Relaxed point defects in Sc11Ta3O24 (P1)

Each is one defect in a periodic cell, named by the atoms that it adds and removes. Nearby atoms may have rearranged, and its site needn't be the most stable one. Unless it was free, the lattice is the bulk crystal's, which may come from another functional.

Sc in place of one Ta atom (O144Sc67Ta17, charge -2), relaxed in r2SCAN:
228
Lattice="-4.8119 -9.3956 -7.2911 -2.3729 -13.1479 7.3192 -13.3126 1.8838 7.2943" pbc="T T T"
O -5.9 -8.445 -5.903
Sc -4.367 -7.411 -4.758
O -8.17 -8.226 -4.579
Sc -6.7 -9.747 -4.507
O -10.697 -8.619 -3.949
O -4.674 -10.991 -3.608
O -5.522 -8.46 -3.25
Sc -9.267 -7.166 -3.229
O -7.363 -10.757 -2.792
O -7.376 -13.416 -2.57
O -4.951 -5.902 -2.578
Sc -11.364 -9.656 -2.347
O -7.506 -6.495 -2.253
Sc -5.748 -12.106 -2.173
O -9.769 -11.206 -2.236
Sc -3.361 -4.567 -2.121
Ta -8.253 -14.864 -1.615
O -9.419 -8.725 -1.592
Ta -13.716 -7.375 -1.593
Ta -5.838 -7.35 -1.626
O -10.038 -6.103 -1.567
Ta -8.31 -10.26 -1.143
O -6.68 -18.561 -0.952
O -4.291 -11.057 -0.974
O -12.123 -11.028 -0.952
O -12.005 -8.172 -0.981
O -4.203 -8.247 -0.953
O -1.901 -3.55 -0.956
O -6.603 -15.748 -0.941
O -9.241 -16.437 -0.752
Sc -10.704 -12.571 -0.838
O -6.834 -8.92 -0.767
Sc -8.294 -5.059 -0.841
O -14.618 -8.839 -0.646
O -6.863 -11.457 -0.384
O -4.475 -3.929 -0.385
Sc -4.8 -15.047 0.022
Sc -10.25 -7.519 0.009
O -13.994 -6.287 0.042
O -8.544 -13.877 0.07
O -6.14 -6.361 0.06
O -9.406 -11.168 0.283
O -7.017 -3.651 0.266
Sc -2.953 -2.495 0.45
Sc -7.739 -17.542 0.484
Sc -13.246 -10.061 0.481
Sc -5.341 -10.029 0.462
O -11.228 -13.589 0.82
O -8.823 -6.073 0.815
O -11.242 -16.227 1.123
O -16.717 -8.732 1.127
O -8.838 -8.713 1.126
Sc -9.724 -20.106 1.311
Sc -7.346 -12.573 1.296
Sc -15.243 -12.542 1.279
Sc -4.939 -5.06 1.291
Sc -12.798 -5.049 1.303
O -5.961 -16.861 1.398
O -13.759 -14.071 1.416
O -5.894 -14.071 1.412
O -3.566 -9.361 1.399
O -11.429 -9.348 1.386
O -11.343 -6.555 1.419
O -3.493 -6.563 1.402
O -1.179 -1.839 1.378
Sc -15.156 -7.362 1.53
Sc -9.718 -14.843 1.604
Sc -7.316 -7.323 1.6
O -7.981 -19.02 1.978
O -13.478 -11.507 2.002
O -5.599 -11.496 1.965
Ta -17.647 -10.201 2.01
O -11.057 -3.974 1.96
O -3.192 -3.985 1.954
Ta -12.177 -17.661 2.089
O -8.492 -16.422 2.101
Ta -9.789 -10.15 2.07
O -13.947 -8.916 2.123
O -6.091 -8.904 2.089
Ta -7.38 -2.624 2.084
O -3.696 -1.388 2.079
Sc -12.247 -13.029 2.582
Sc -4.374 -13.024 2.589
Sc -9.841 -5.5 2.593
Sc -1.963 -5.511 2.569
O -10.523 -18.602 2.681
O -8.175 -13.851 2.725
O -16.042 -13.848 2.724
O -16.011 -11.082 2.728
O -8.137 -11.088 2.678
O -13.626 -6.348 2.702
O -5.764 -6.339 2.721
O -13.61 -3.568 2.667
O -5.728 -3.578 2.661
Sc -6.714 -15.364 2.806
Sc -14.599 -15.345 2.803
Sc -12.184 -7.852 2.8
Sc -4.313 -7.852 2.793
O -16.153 -4.129 2.944
O -8.272 -4.137 2.94
O -13.062 -19.164 2.974
O -10.685 -11.645 2.966
O -18.578 -11.615 3.061
O -16.145 -6.755 3.318
O -18.556 -14.254 3.351
O -10.697 -14.258 3.359
O -8.293 -6.74 3.357
Sc -3.965 -2.875 3.543
Sc -8.753 -17.915 3.576
Sc -14.23 -10.394 3.578
Sc -6.367 -10.396 3.563
Sc -11.797 -2.827 3.589
O -12.465 -16.651 3.723
O -4.641 -16.624 3.709
O -10.078 -9.143 3.71
O -2.216 -9.122 3.704
O -7.613 -1.623 3.705
O -13.376 -14.112 4.078
O -5.574 -14.068 4.051
Sc -17.127 -12.787 4.083
Sc -9.266 -12.796 4.085
O -10.967 -6.629 4.072
O -3.117 -6.59 4.06
Sc -14.731 -5.295 4.057
Sc -6.867 -5.279 4.077
O -10.358 -1.439 4.425
O -15.206 -16.383 4.53
O -7.351 -16.388 4.528
O -12.813 -8.875 4.533
O -4.952 -8.876 4.517
O -15.18 -19.057 4.7
O -12.796 -11.548 4.728
O -4.934 -11.543 4.72
O -10.384 -4.083 4.689
Sc -19.218 -15.302 4.947
Sc -16.848 -7.808 4.895
Sc -8.976 -7.79 4.944
Sc -11.368 -15.301 4.955
O -12.902 -1.861 5.027
O -17.623 -16.831 5.065
O -9.765 -16.833 5.067
O -15.363 -12.14 5.074
O -7.51 -12.124 5.064
O -15.236 -9.322 5.069
O -7.368 -9.323 5.063
O -12.97 -4.671 5.057
O -5.109 -4.626 5.054
Sc -13.617 -17.733 5.191
Sc -11.215 -10.209 5.195
Sc -3.342 -10.207 5.181
Sc -8.852 -2.667 5.202
O -17.295 -14.358 5.711
O -9.439 -14.358 5.716
Ta -13.696 -12.984 5.695
Ta -5.832 -12.991 5.68
O -14.89 -6.847 5.691
O -7.031 -6.847 5.708
Ta -11.3 -5.482 5.674
O -15.509 -4.238 5.721
O -7.636 -4.233 5.737
O -10.043 -11.752 5.755
O -17.9 -11.749 5.757
Ta -16.169 -15.876 6.175
Ta -8.312 -15.878 6.176
Ta -13.781 -8.364 6.175
Ta -5.913 -8.367 6.163
Sc -11.365 -0.845 6.177
O -9.737 -9.179 6.345
O -12.127 -16.682 6.355
O -12.052 -13.872 6.376
O -4.224 -13.886 6.383
O -9.65 -6.379 6.368
Sc -18.517 -18.217 6.469
O -14.692 -14.546 6.544
O -6.837 -14.545 6.544
Sc -16.149 -10.694 6.468
Sc -8.272 -10.709 6.479
O -12.287 -7.056 6.547
Sc -13.722 -3.179 6.452
O -14.709 -17.073 6.936
O -12.322 -9.578 6.93
O -4.454 -9.572 6.925
O -9.85 -2.098 6.93
Sc -10.25 -13.164 7.337
Sc -15.707 -5.652 7.293
Sc -7.856 -5.636 7.304
Sc -13.31 1.833 7.272
O -13.986 -11.986 7.37
O -6.145 -11.973 7.366
O -11.587 -4.507 7.356
O -17.27 -16.778 7.581
O -14.876 -9.293 7.584
O -7.007 -9.275 7.578
O -12.525 -1.896 7.695
Sc -13.19 -15.655 7.79
Sc -10.797 -8.145 7.776
O -19.05 -19.252 8.104
O -16.683 -11.706 8.117
O -8.815 -11.717 8.131
O -14.289 -4.221 8.11
O -8.809 -14.356 8.405
O -16.687 -14.348 8.41
O -14.29 -6.854 8.388
Sc -12.787 -10.694 8.612
O -11.399 -14.975 8.714
O -11.334 -12.182 8.729
O -9.019 -7.475 8.711
Sc -15.17 -12.952 8.901
Sc -7.291 -12.958 8.904
Sc -12.77 -5.458 8.887
O -11.034 -9.618 9.265
Ta -17.615 -15.774 9.395
O -13.951 -14.523 9.372
Ta -15.221 -8.285 9.382
O -11.537 -7.02 9.393
Sc -9.822 -11.143 9.912
O -13.628 -11.962 10.035
O -13.557 -9.166 9.951
Sc -12.191 -13.486 10.129
O -16.118 -9.77 10.285
O -16.18 -12.395 10.634
Sc -11.793 -8.524 10.876
O -10.951 -12.24 11.389
Sc -14.735 -10.99 11.45
Sc -16.722 -13.464 12.275
O -12.936 -10.254 12.353
O -14.966 -12.441 12.982
O -15.485 -9.842 13.057
